Relaxed structures: I-42d AgInS2(101) on Pn-3m Cu2O(110)

2 cells of AgInS2(101) on 3 of Cu2O(110), with [010] along [1-10]; the film is strained by +2.0% and +0.4% in the plane and −1.6% along its normal. The learned potential PET-MAD placed the film on the substrate, for up to three pairs of terminations. DFT then relaxed up to 6 Å on each side of the interface, with the rest of the substrate held and the rest of the film rigid, and the same atoms of each slab alone.

The interface (20 Ag, 96 Cu, 20 In, 48 O and 40 S atoms), relaxed in r2SCAN+rVV10:
224
Lattice="0 5.996 0 -12.7194 0 0 0 0 61.44" pbc="T T F"
Cu -10.902 3.002 6.795
Cu -6.662 3.002 6.795
Cu -2.422 3.002 6.795
O -12.67 3.002 7.448
O -8.43 3.002 7.448
O -4.191 3.002 7.448
O -10.474 0.005 7.477
O -6.235 0.005 7.477
O -1.995 0.005 7.477
Cu -9.356 1.411 7.606
Cu -5.117 1.411 7.606
Cu -0.877 1.411 7.606
Cu -9.355 4.595 7.61
Cu -5.115 4.595 7.61
Cu -0.875 4.595 7.61
Cu -11.576 0.005 8.924
Cu -7.337 0.005 8.924
Cu -3.097 0.005 8.924
Cu -11.796 2.997 9.111
Cu -7.556 2.997 9.111
Cu -3.316 2.997 9.111
O -12.669 0.005 10.424
O -8.429 0.005 10.424
O -4.189 0.005 10.424
Cu -9.479 1.518 10.467
Cu -5.24 1.518 10.467
Cu -1 1.518 10.467
O -10.566 3.004 10.491
O -6.327 3.004 10.491
O -2.087 3.004 10.491
Cu -9.476 4.486 10.462
Cu -5.236 4.486 10.462
Cu -0.996 4.486 10.462
Cu -11.659 0 11.946
Cu -7.42 0 11.946
Cu -3.18 0 11.946
Cu -11.659 2.998 11.946
Cu -7.42 2.998 11.946
Cu -3.18 2.998 11.946
O -10.6 0 13.445
O -6.36 0 13.445
O -2.12 0 13.445
Cu -9.54 1.499 13.445
Cu -5.3 1.499 13.445
Cu -1.06 1.499 13.445
O -8.48 2.998 13.445
O -4.24 2.998 13.445
O 0 2.998 13.445
Cu -9.54 4.497 13.445
Cu -5.3 4.497 13.445
Cu -1.06 4.497 13.445
Cu -11.659 0 14.944
Cu -7.42 0 14.944
Cu -3.18 0 14.944
Cu -11.659 2.998 14.944
Cu -7.42 2.998 14.944
Cu -3.18 2.998 14.944
O -8.48 0 16.443
O -4.24 0 16.443
O 0 0 16.443
Cu -9.54 1.499 16.443
Cu -5.3 1.499 16.443
Cu -1.06 1.499 16.443
O -10.6 2.998 16.443
O -6.36 2.998 16.443
O -2.12 2.998 16.443
Cu -9.54 4.497 16.443
Cu -5.3 4.497 16.443
Cu -1.06 4.497 16.443
Cu -11.659 0 17.942
Cu -7.42 0 17.942
Cu -3.18 0 17.942
Cu -11.659 2.998 17.942
Cu -7.42 2.998 17.942
Cu -3.18 2.998 17.942
O -10.6 0 19.441
O -6.36 0 19.441
O -2.12 0 19.441
Cu -9.54 1.499 19.441
Cu -5.3 1.499 19.441
Cu -1.06 1.499 19.441
O -8.48 2.998 19.441
O -4.24 2.998 19.441
O 0 2.998 19.441
Cu -9.54 4.497 19.441
Cu -5.3 4.497 19.441
Cu -1.06 4.497 19.441
Cu -11.659 0 20.94
Cu -7.42 0 20.94
Cu -3.18 0 20.94
Cu -11.659 2.998 20.94
Cu -7.42 2.998 20.94
Cu -3.18 2.998 20.94
O -8.48 0 22.439
O -4.24 0 22.439
O 0 0 22.439
Cu -9.54 1.499 22.439
Cu -5.3 1.499 22.439
Cu -1.06 1.499 22.439
O -10.6 2.998 22.439
O -6.36 2.998 22.439
O -2.12 2.998 22.439
Cu -9.54 4.497 22.439
Cu -5.3 4.497 22.439
Cu -1.06 4.497 22.439
Cu -11.659 0 23.938
Cu -7.42 0 23.938
Cu -3.18 0 23.938
Cu -11.659 2.998 23.938
Cu -7.42 2.998 23.938
Cu -3.18 2.998 23.938
Cu -5.288 1.429 25.436
Cu -9.555 1.491 25.401
Cu -1.085 1.554 25.419
O -4.248 2.935 25.424
O -8.489 2.993 25.419
O -0.029 3.055 25.402
Cu -5.314 4.424 25.404
Cu -9.56 4.491 25.428
Cu -1.064 4.572 25.412
O -6.349 5.933 25.412
O -10.628 5.991 25.445
O -2.145 0.06 25.457
Cu -3.044 3.062 26.799
Cu -7.424 0.005 26.891
Cu -7.443 2.939 26.937
Cu -11.656 2.993 26.875
Cu -3.271 5.896 26.908
Cu -11.632 0.08 26.997
Cu -9.566 4.434 28.108
O -1.899 3.186 28.234
Cu -5.405 1.236 28.335
Cu -9.619 1.48 28.269
O -8.508 0.005 28.354
O -6.419 2.791 28.448
O -10.678 2.949 28.393
Cu -5.34 4.26 28.375
Cu -0.895 4.705 28.393
O -4.294 5.742 28.399
Cu -0.854 1.691 28.459
O -12.554 0.19 28.616
Cu -3.178 2.572 29.422
Cu -11.21 5.544 29.737
Cu -7.889 0.672 30.002
Ag -7.871 3.453 30.026
Ag -2.583 5.935 30.166
Ag -12.096 2.938 30.467
Ag -5.726 5.346 30.744
S -4.343 1.663 30.918
S -9.946 4.385 31.016
S -1.314 4.429 31.751
S -7.57 1.267 32.063
In -3.194 2.997 32.602
In -9.613 0.043 32.771
S -11.602 1.514 32.809
S -5.113 4.542 33.074
In -0.676 5.993 33.614
In -7.035 3.134 33.705
S -2.476 1.507 34.422
S -8.964 4.437 34.551
Ag -11.045 2.902 34.839
Ag -4.523 0.106 34.96
S -6.375 1.686 35.621
S -0.015 4.684 35.621
Ag -8.289 0.136 36.288
Ag -1.929 3.134 36.288
S -10.267 1.615 36.936
S -3.907 4.613 36.936
In -12.148 0.121 37.553
In -5.788 3.119 37.553
S -1.366 1.528 38.188
S -7.725 4.526 38.188
In -3.311 0.122 38.809
In -9.67 3.12 38.809
S -5.196 1.611 39.424
S -11.555 4.609 39.424
Ag -7.181 0.153 40.082
Ag -0.822 3.151 40.082
S -9.11 1.686 40.745
S -2.75 4.684 40.745
Ag -11.024 0.136 41.412
Ag -4.665 3.134 41.412
S -0.283 1.615 42.06
S -6.642 4.613 42.06
In -2.164 0.121 42.677
In -8.523 3.119 42.677
S -4.101 1.528 43.312
S -10.461 4.526 43.312
In -6.046 0.122 43.933
In -12.406 3.12 43.933
S -7.931 1.611 44.548
S -1.571 4.609 44.548
Ag -9.917 0.153 45.206
Ag -3.557 3.151 45.206
S -11.845 1.686 45.869
S -5.485 4.684 45.869
Ag -1.04 0.136 46.536
Ag -7.4 3.134 46.536
S -3.018 1.615 47.184
S -9.378 4.613 47.184
In -4.899 0.121 47.801
In -11.259 3.119 47.801
S -6.836 1.528 48.436
S -0.477 4.526 48.436
In -8.781 0.122 49.056
In -2.421 3.12 49.056
S -10.666 1.611 49.672
S -4.307 4.609 49.672
Ag -12.649 0.134 50.397
Ag -6.289 3.132 50.397
S -1.824 1.72 50.996
S -8.184 4.718 50.996
Ag -9.912 2.975 51.712
Ag -3.552 5.973 51.712
S -5.631 1.456 52.222
S -11.99 4.454 52.222
In -7.639 0.129 53
In -1.279 3.127 53
In -11.596 0.494 53.489
In -5.236 3.492 53.489
S -9.454 1.585 53.769
S -3.095 4.583 53.769
S -0.662 1.497 54.694
S -7.022 4.495 54.694

The strained slab of I-42d AgInS2(101) alone (20 Ag, 20 In and 40 S atoms), relaxed in r2SCAN+rVV10:
80
Lattice="0 5.996 0 -12.7194 0 0 0 0 38.4" pbc="T T F"
S -3.73 1.939 6.958
S -10.092 4.939 6.959
Ag -2.302 0.167 7.561
Ag -8.66 3.168 7.557
Ag -5.084 0.384 8.325
Ag -11.441 3.381 8.326
S -7.454 1.433 8.627
S -1.094 4.429 8.626
In -3.114 2.982 9.066
In -9.475 5.981 9.066
S -11.377 1.43 9.827
S -5.015 4.428 9.825
In -0.645 0.078 10.456
In -7.003 3.076 10.455
S -2.494 1.595 11.055
S -8.854 4.594 11.055
Ag -4.471 0.096 11.676
Ag -10.831 3.096 11.674
S -6.359 1.658 12.37
S 0.001 4.656 12.37
Ag -8.273 0.108 13.036
Ag -1.914 3.106 13.036
S -10.251 1.588 13.685
S -3.891 4.586 13.685
In -12.132 0.094 14.301
In -5.772 3.092 14.301
S -1.35 1.5 14.936
S -7.709 4.498 14.936
In -3.295 0.095 15.557
In -9.654 3.093 15.557
S -5.18 1.583 16.172
S -11.54 4.581 16.172
Ag -7.165 0.126 16.831
Ag -0.806 3.124 16.831
S -9.094 1.658 17.494
S -2.734 4.656 17.494
Ag -11.009 0.108 18.16
Ag -4.649 3.106 18.16
S -0.267 1.588 18.809
S -6.626 4.586 18.809
In -2.148 0.094 19.425
In -8.507 3.092 19.425
S -4.085 1.5 20.06
S -10.445 4.498 20.06
In -6.03 0.095 20.681
In -12.39 3.093 20.681
S -7.915 1.583 21.296
S -1.555 4.581 21.296
Ag -9.901 0.126 21.955
Ag -3.541 3.124 21.955
S -11.829 1.658 22.618
S -5.47 4.656 22.618
Ag -1.024 0.108 23.284
Ag -7.384 3.106 23.284
S -3.002 1.588 23.933
S -9.362 4.586 23.933
In -4.883 0.094 24.549
In -11.243 3.092 24.549
S -6.82 1.5 25.184
S -0.461 4.498 25.184
In -8.765 0.095 25.805
In -2.406 3.093 25.805
S -10.65 1.583 26.42
S -4.291 4.581 26.42
Ag -12.633 0.107 27.145
Ag -6.273 3.105 27.145
S -1.808 1.693 27.744
S -8.168 4.691 27.744
Ag -9.896 2.948 28.46
Ag -3.536 5.946 28.46
S -5.615 1.429 28.971
S -11.974 4.427 28.971
In -7.623 0.101 29.748
In -1.263 3.099 29.748
In -11.58 0.467 30.237
In -5.22 3.465 30.237
S -9.438 1.558 30.517
S -3.079 4.556 30.517
S -0.646 1.47 31.442
S -7.006 4.468 31.442

The interface (20 Ag, 96 Cu, 20 In, 48 O and 40 S atoms), relaxed in r2SCAN+rVV10:
224
Lattice="0 5.996 0 -12.7194 0 0 0 0 61.44" pbc="T T F"
Cu -10.902 3.002 6.63
Cu -6.662 3.002 6.63
Cu -2.422 3.002 6.63
O -10.474 0.005 7.312
O -6.235 0.005 7.312
O -1.995 0.005 7.312
O -12.67 3.002 7.283
O -8.43 3.002 7.283
O -4.191 3.002 7.283
Cu -9.356 1.411 7.441
Cu -5.117 1.411 7.441
Cu -0.877 1.411 7.441
Cu -9.355 4.595 7.445
Cu -5.115 4.595 7.445
Cu -0.875 4.595 7.445
Cu -11.576 0.005 8.759
Cu -7.337 0.005 8.759
Cu -3.097 0.005 8.759
Cu -11.796 2.997 8.946
Cu -7.556 2.997 8.946
Cu -3.316 2.997 8.946
O -12.669 0.005 10.259
O -8.429 0.005 10.259
O -4.189 0.005 10.259
Cu -9.479 1.518 10.302
Cu -5.24 1.518 10.302
Cu -1 1.518 10.302
O -10.566 3.004 10.326
O -6.327 3.004 10.326
O -2.087 3.004 10.326
Cu -9.476 4.486 10.297
Cu -5.236 4.486 10.297
Cu -0.996 4.486 10.297
Cu -11.659 0 11.781
Cu -7.42 0 11.781
Cu -3.18 0 11.781
Cu -11.659 2.998 11.781
Cu -7.42 2.998 11.781
Cu -3.18 2.998 11.781
O -10.6 0 13.28
O -6.36 0 13.28
O -2.12 0 13.28
Cu -9.54 1.499 13.28
Cu -5.3 1.499 13.28
Cu -1.06 1.499 13.28
O -8.48 2.998 13.28
O -4.24 2.998 13.28
O 0 2.998 13.28
Cu -9.54 4.497 13.28
Cu -5.3 4.497 13.28
Cu -1.06 4.497 13.28
Cu -11.659 0 14.779
Cu -7.42 0 14.779
Cu -3.18 0 14.779
Cu -11.659 2.998 14.779
Cu -7.42 2.998 14.779
Cu -3.18 2.998 14.779
O -8.48 0 16.278
O -4.24 0 16.278
O 0 0 16.278
Cu -9.54 1.499 16.278
Cu -5.3 1.499 16.278
Cu -1.06 1.499 16.278
O -10.6 2.998 16.278
O -6.36 2.998 16.278
O -2.12 2.998 16.278
Cu -9.54 4.497 16.278
Cu -5.3 4.497 16.278
Cu -1.06 4.497 16.278
Cu -11.659 0 17.777
Cu -7.42 0 17.777
Cu -3.18 0 17.777
Cu -11.659 2.998 17.777
Cu -7.42 2.998 17.777
Cu -3.18 2.998 17.777
O -10.6 0 19.276
O -6.36 0 19.276
O -2.12 0 19.276
Cu -9.54 1.499 19.276
Cu -5.3 1.499 19.276
Cu -1.06 1.499 19.276
O -8.48 2.998 19.276
O -4.24 2.998 19.276
O 0 2.998 19.276
Cu -9.54 4.497 19.276
Cu -5.3 4.497 19.276
Cu -1.06 4.497 19.276
Cu -11.659 0 20.775
Cu -7.42 0 20.775
Cu -3.18 0 20.775
Cu -11.659 2.998 20.775
Cu -7.42 2.998 20.775
Cu -3.18 2.998 20.775
O -8.48 0 22.274
O -4.24 0 22.274
O 0 0 22.274
Cu -9.54 1.499 22.274
Cu -5.3 1.499 22.274
Cu -1.06 1.499 22.274
O -10.6 2.998 22.274
O -6.36 2.998 22.274
O -2.12 2.998 22.274
Cu -9.54 4.497 22.274
Cu -5.3 4.497 22.274
Cu -1.06 4.497 22.274
Cu -11.659 0 23.773
Cu -7.42 0 23.773
Cu -3.18 0 23.773
Cu -11.659 2.998 23.773
Cu -7.42 2.998 23.773
Cu -3.18 2.998 23.773
O -10.492 0.065 25.161
Cu -9.46 1.58 25.203
O -0.011 3.051 25.246
Cu -1.054 4.561 25.246
O -6.308 5.91 25.241
O -2.131 0.054 25.274
Cu -5.216 1.402 25.28
Cu -1.072 1.554 25.28
O -4.156 2.909 25.335
O -8.389 3.066 25.321
Cu -5.262 4.388 25.277
Cu -9.457 4.552 25.256
Cu -7.528 0.049 26.626
Cu -11.646 0.095 26.58
Cu -7.347 2.844 26.822
Cu -11.716 3.13 26.779
Cu -3.062 3.08 26.837
Cu -3.201 5.891 26.765
O -0.073 0.209 27.994
O -8.64 0.249 28.078
Cu -9.674 1.769 28.091
Cu -5.289 4.147 28.096
Cu -9.738 4.724 28.077
Cu -5.355 1.06 28.213
Cu -1.175 1.705 28.168
Cu -0.99 4.611 28.168
O -4.246 5.637 28.239
O -6.281 2.623 28.301
O -10.76 3.213 28.303
O -2.144 3.247 28.408
Cu -7.164 5.538 29.198
Cu -11.402 0.335 29.296
Cu -3.734 4.99 30.108
S -8.212 3.841 30.27
S -2.169 0.561 30.364
In -6.523 2.029 30.518
In -0.309 4.959 30.795
S -10.958 0.444 31.419
S -4.587 3.471 31.393
In -2.681 2.108 32.181
In -8.925 5.18 32.165
S -7.094 0.774 32.669
S -0.731 3.543 32.739
Ag -5.218 5.159 33.188
Ag -11.398 2.133 33.288
S -9.556 3.704 34.042
S -3.276 0.646 34.073
Ag -7.607 2.175 34.725
Ag -1.297 5.155 34.671
S -12.047 0.657 35.304
S -5.657 3.693 35.3
In -3.826 2.15 35.942
In -10.186 5.148 35.942
S -8.249 0.558 36.577
S -1.889 3.556 36.577
In -12.664 2.151 37.197
In -6.304 5.149 37.197
S -4.419 0.641 37.813
S -10.778 3.639 37.813
Ag -8.793 2.182 38.471
Ag -2.433 5.18 38.471
S -0.505 0.716 39.134
S -6.864 3.714 39.134
Ag -4.95 2.164 39.801
Ag -11.309 5.162 39.801
S -9.332 0.646 40.449
S -2.972 3.643 40.449
In -1.091 2.15 41.066
In -7.451 5.148 41.066
S -5.514 0.558 41.701
S -11.873 3.556 41.701
In -9.928 2.151 42.321
In -3.569 5.149 42.321
S -1.684 0.641 42.937
S -8.043 3.639 42.937
Ag -6.058 2.182 43.595
Ag -12.417 5.18 43.595
S -10.489 0.716 44.258
S -4.129 3.714 44.258
Ag -2.214 2.164 44.925
Ag -8.574 5.162 44.925
S -6.597 0.646 45.573
S -0.237 3.643 45.573
In -11.075 2.15 46.19
In -4.716 5.148 46.19
S -2.778 0.558 46.825
S -9.138 3.556 46.825
In -7.193 2.151 47.445
In -0.833 5.149 47.445
S -11.668 0.641 48.061
S -5.308 3.639 48.061
Ag -3.322 2.182 48.719
Ag -9.682 5.18 48.719
S -7.753 0.716 49.382
S -1.394 3.714 49.382
Ag -12.198 2.164 50.049
Ag -5.839 5.162 50.049
S -3.888 0.666 50.701
S -10.247 3.664 50.701
In -8.39 2.148 51.29
In -2.03 5.146 51.29
S -0.05 0.51 51.919
S -6.41 3.508 51.919
In -4.51 2.061 52.686
In -10.87 5.059 52.686
S -8.845 0.506 53.123
S -2.485 3.504 53.123
Ag -0.116 2.448 53.428
Ag -6.476 5.446 53.428
Ag -10.046 2.246 54.19
Ag -3.687 5.244 54.19
S -5.127 1.012 54.788
S -11.487 4.01 54.788

The strained slab of I-42d AgInS2(101) alone (20 Ag, 20 In and 40 S atoms), relaxed in r2SCAN+rVV10:
80
Lattice="0 5.996 0 -12.7194 0 0 0 0 38.4" pbc="T T F"
S -2.003 0.526 6.961
S -8.363 3.524 6.961
S -10.795 0.615 7.883
S -4.436 3.613 7.883
In -6.577 2.52 8.166
In -0.217 5.518 8.166
In -2.62 2.155 8.654
In -8.98 5.153 8.653
S -6.97 0.48 9.432
S -0.611 3.478 9.432
Ag -11.248 1.996 9.947
Ag -4.889 4.994 9.947
S -3.172 0.752 10.659
S -9.532 3.75 10.659
Ag -7.648 2.152 11.253
Ag -1.288 5.15 11.253
S -12.022 0.634 11.979
S -5.663 3.632 11.979
In -3.775 2.156 12.593
In -10.134 5.154 12.593
S -8.197 0.565 13.228
S -1.837 3.563 13.228
In -12.612 2.158 13.849
In -6.252 5.156 13.849
S -4.367 0.648 14.464
S -10.727 3.646 14.464
Ag -8.741 2.189 15.122
Ag -2.381 5.187 15.122
S -0.453 0.723 15.785
S -6.813 3.721 15.785
Ag -4.898 2.171 16.452
Ag -11.258 5.169 16.452
S -9.28 0.652 17.1
S -2.921 3.65 17.1
In -1.04 2.156 17.717
In -7.399 5.154 17.717
S -5.462 0.565 18.352
S -11.822 3.563 18.352
In -9.877 2.158 18.973
In -3.517 5.156 18.973
S -1.632 0.648 19.588
S -7.992 3.646 19.588
Ag -6.006 2.189 20.246
Ag -12.366 5.187 20.246
S -10.437 0.723 20.909
S -4.077 3.721 20.909
Ag -2.163 2.171 21.576
Ag -8.522 5.169 21.576
S -6.545 0.652 22.224
S -0.185 3.65 22.224
In -11.024 2.156 22.841
In -4.664 5.154 22.841
S -2.727 0.565 23.476
S -9.086 3.563 23.476
In -7.141 2.158 24.097
In -0.782 5.156 24.097
S -11.616 0.648 24.712
S -5.256 3.646 24.712
Ag -3.271 2.189 25.37
Ag -9.63 5.187 25.37
S -7.702 0.723 26.033
S -1.342 3.721 26.033
Ag -12.147 2.171 26.7
Ag -5.787 5.169 26.7
S -3.836 0.673 27.352
S -10.196 3.671 27.352
In -8.338 2.155 27.941
In -1.978 5.153 27.941
S -12.718 0.517 28.57
S -6.358 3.515 28.57
In -4.459 2.068 29.337
In -10.818 5.066 29.337
S -8.793 0.512 29.774
S -2.433 3.51 29.774
Ag -0.064 2.455 30.079
Ag -6.424 5.453 30.079
Ag -9.995 2.253 30.841
Ag -3.635 5.251 30.841
S -5.075 1.019 31.439
S -11.435 4.016 31.439
